Relaxed structures: Fm-3m Au(100) on I4/mmm Sr2TiO4(001)

9 cells of Au(100) on 5 of Sr2TiO4(001), with [01-1] along [2-10]; the film is strained by −0.5% and −0.5% in the plane and +0.8% along its normal. The learned potential PET-MAD placed the film on the substrate, for up to three pairs of terminations. DFT then relaxed up to 6 Å on each side of the interface, with the rest of the substrate held and the rest of the film rigid, and the same atoms of each slab alone.

The interface (Au54O60Sr30Ti15), relaxed in r2SCAN+rVV10:
159
Lattice="3.8813 7.7626 0 -7.7626 3.8813 0 0 0 43.2" pbc="T T F"
O -3.888 3.88 6.767
O -0.007 3.88 6.767
O -3.888 7.762 6.767
O -0.007 7.762 6.767
O 3.874 7.762 6.767
Sr -1.936 1.946 6.934
Sr -5.817 5.828 6.934
Sr -1.936 5.828 6.934
Sr 1.946 5.828 6.934
Sr -1.936 9.709 6.934
Ti 0.002 0.004 8.707
O -3.884 1.941 8.719
O -0.003 1.942 8.719
O -5.825 3.882 8.721
Ti -3.879 3.885 8.707
O -1.944 3.882 8.721
Ti 0.002 3.885 8.707
O 1.937 3.883 8.721
O -3.884 5.823 8.719
O -0.003 5.823 8.719
Ti -3.879 7.767 8.707
O -1.944 7.764 8.721
Ti 0.002 7.767 8.707
O 1.937 7.764 8.721
O -3.884 9.704 8.719
Sr -1.939 1.944 10.566
Sr -5.82 5.825 10.566
Sr -1.939 5.825 10.566
Sr 1.942 5.825 10.566
Sr -1.939 9.706 10.566
O -3.886 3.882 10.72
O -0.005 3.882 10.72
O -3.886 7.764 10.72
O -0.005 7.763 10.72
O 3.876 7.763 10.72
O -1.941 1.941 13.033
O -5.822 5.822 13.033
O -1.941 5.822 13.033
O 1.941 5.822 13.033
O -1.941 9.703 13.033
Sr 0 0 13.192
Sr -3.881 3.881 13.192
Sr 0 3.881 13.192
Sr -3.881 7.763 13.192
Sr 0 7.763 13.192
O -3.881 1.941 15.023
Ti -1.941 1.941 15.023
O 0 1.941 15.023
O -5.822 3.881 15.023
O -1.941 3.881 15.023
O 1.941 3.881 15.023
Ti -5.822 5.822 15.023
O -3.881 5.822 15.023
Ti -1.941 5.822 15.023
O 0 5.822 15.023
Ti 1.941 5.822 15.023
O -1.941 7.763 15.023
O 1.941 7.763 15.023
O -3.881 9.703 15.023
Ti -1.941 9.703 15.023
Sr 0 0 16.854
Sr -3.881 3.881 16.854
Sr 0 3.881 16.854
Sr -3.881 7.763 16.854
Sr 0 7.763 16.854
O -1.941 1.941 17.013
O -5.822 5.822 17.013
O -1.941 5.822 17.013
O 1.941 5.822 17.013
O -1.941 9.703 17.013
O -0.001 0.001 19.3
O -3.873 3.854 19.338
O -0.034 3.893 19.304
O -3.848 7.75 19.302
O -0.006 7.788 19.338
Sr -1.902 1.942 19.477
Sr -5.841 5.84 19.479
Sr -1.941 5.821 19.48
Sr 1.961 5.802 19.479
Sr -1.98 9.699 19.477
O 0 1.946 21.3
O -5.818 3.879 21.29
Ti -3.888 3.879 21.263
O -1.961 3.879 21.345
Ti 0.001 3.877 21.341
O 1.94 3.881 21.274
O -3.88 5.802 21.3
O -0.001 5.84 21.297
Ti -3.884 7.763 21.342
O -1.92 7.764 21.343
Ti 0.006 7.759 21.262
O 1.937 7.764 21.294
Ti 3.881 7.761 21.335
O -3.882 9.698 21.3
O 0 9.702 21.353
Sr -1.946 1.912 23.128
Sr -5.785 5.82 23.145
Sr -1.94 5.824 23.135
Sr 1.904 5.813 23.145
Sr -1.939 9.73 23.128
O -7.757 3.886 23.233
O 0.013 3.928 23.229
O -3.895 7.721 23.226
O -3.964 3.888 23.361
O 0.08 7.744 23.362
Au -4.425 3.846 25.676
Au 0.537 7.716 25.673
Au -7.127 5.108 25.993
Au -0.645 5.071 25.994
Au -3.237 6.471 26.009
Au -5.823 7.71 26.009
Au -4.529 10.31 26.007
Au -1.906 2.528 26.111
Au -1.985 9.018 26.102
Au -5.162 5.722 27.95
Au 1.268 5.819 27.949
Au -6.419 3.221 27.982
Au -2.621 4.49 27.993
Au -1.26 7.056 27.987
Au 2.529 8.323 27.986
Au -0.006 9.656 27.965
Au 0.03 3.172 28.053
Au -3.916 8.368 28.058
Au -1.948 2.533 30.044
Au -7.119 5.111 30.045
Au -0.649 5.125 30.046
Au -3.238 6.417 30.046
Au -1.94 9.009 30.044
Au -4.534 10.312 30.045
Au -4.524 3.828 30.051
Au -5.826 7.711 30.053
Au 0.634 7.715 30.051
Au -0.005 3.182 32.11
Au -2.592 4.475 32.11
Au -5.18 5.769 32.11
Au 1.289 5.769 32.11
Au -1.299 7.063 32.11
Au -3.886 8.357 32.11
Au 2.583 8.357 32.11
Au -0.005 9.65 32.11
Au -2.592 10.944 32.11
Au -1.953 2.524 34.196
Au -4.54 3.817 34.196
Au -7.128 5.111 34.196
Au -0.659 5.111 34.196
Au -3.247 6.405 34.196
Au -5.834 7.699 34.196
Au 0.635 7.699 34.196
Au -1.953 8.992 34.196
Au -4.54 10.286 34.196
Au -0.011 3.171 36.254
Au -2.598 4.465 36.254
Au -5.186 5.758 36.254
Au 1.283 5.758 36.254
Au -1.304 7.052 36.254
Au -3.892 8.346 36.254
Au 2.577 8.346 36.254
Au -0.011 9.64 36.254
Au -2.598 10.934 36.254

The strained slab of Fm-3m Au(100) alone (Au54), relaxed in r2SCAN+rVV10:
54
Lattice="3.8813 7.7626 0 -7.7626 3.8813 0 0 0 24" pbc="T T F"
Au -1.948 2.526 6.919
Au -4.535 3.82 6.919
Au -7.123 5.114 6.919
Au -0.654 5.114 6.919
Au -3.241 6.407 6.919
Au -5.829 7.701 6.919
Au 0.64 7.701 6.919
Au -1.948 8.995 6.919
Au -4.535 10.289 6.919
Au -0.007 3.173 8.928
Au -2.595 4.467 8.928
Au -5.182 5.761 8.928
Au 1.287 5.761 8.928
Au -1.301 7.054 8.928
Au -3.888 8.348 8.928
Au 2.58 8.348 8.928
Au -0.007 9.642 8.928
Au -2.595 10.936 8.928
Au -1.948 2.527 10.976
Au -4.535 3.821 10.976
Au -7.123 5.114 10.976
Au -0.654 5.114 10.976
Au -3.241 6.408 10.976
Au -5.829 7.702 10.976
Au 0.64 7.702 10.976
Au -1.948 8.996 10.976
Au -4.535 10.29 10.976
Au -0.007 3.173 13.038
Au -2.595 4.467 13.038
Au -5.182 5.761 13.038
Au 1.287 5.761 13.038
Au -1.301 7.055 13.038
Au -3.888 8.348 13.038
Au 2.581 8.348 13.038
Au -0.007 9.642 13.038
Au -2.595 10.936 13.038
Au -1.955 2.515 15.124
Au -4.542 3.809 15.124
Au -7.13 5.103 15.124
Au -0.661 5.103 15.124
Au -3.249 6.397 15.124
Au -5.836 7.691 15.124
Au 0.633 7.691 15.124
Au -1.955 8.984 15.124
Au -4.542 10.278 15.124
Au -0.013 3.163 17.183
Au -2.6 4.457 17.183
Au -5.188 5.75 17.183
Au 1.281 5.75 17.183
Au -1.307 7.044 17.183
Au -3.894 8.338 17.183
Au 2.575 8.338 17.183
Au -0.013 9.632 17.183
Au -2.6 10.925 17.183
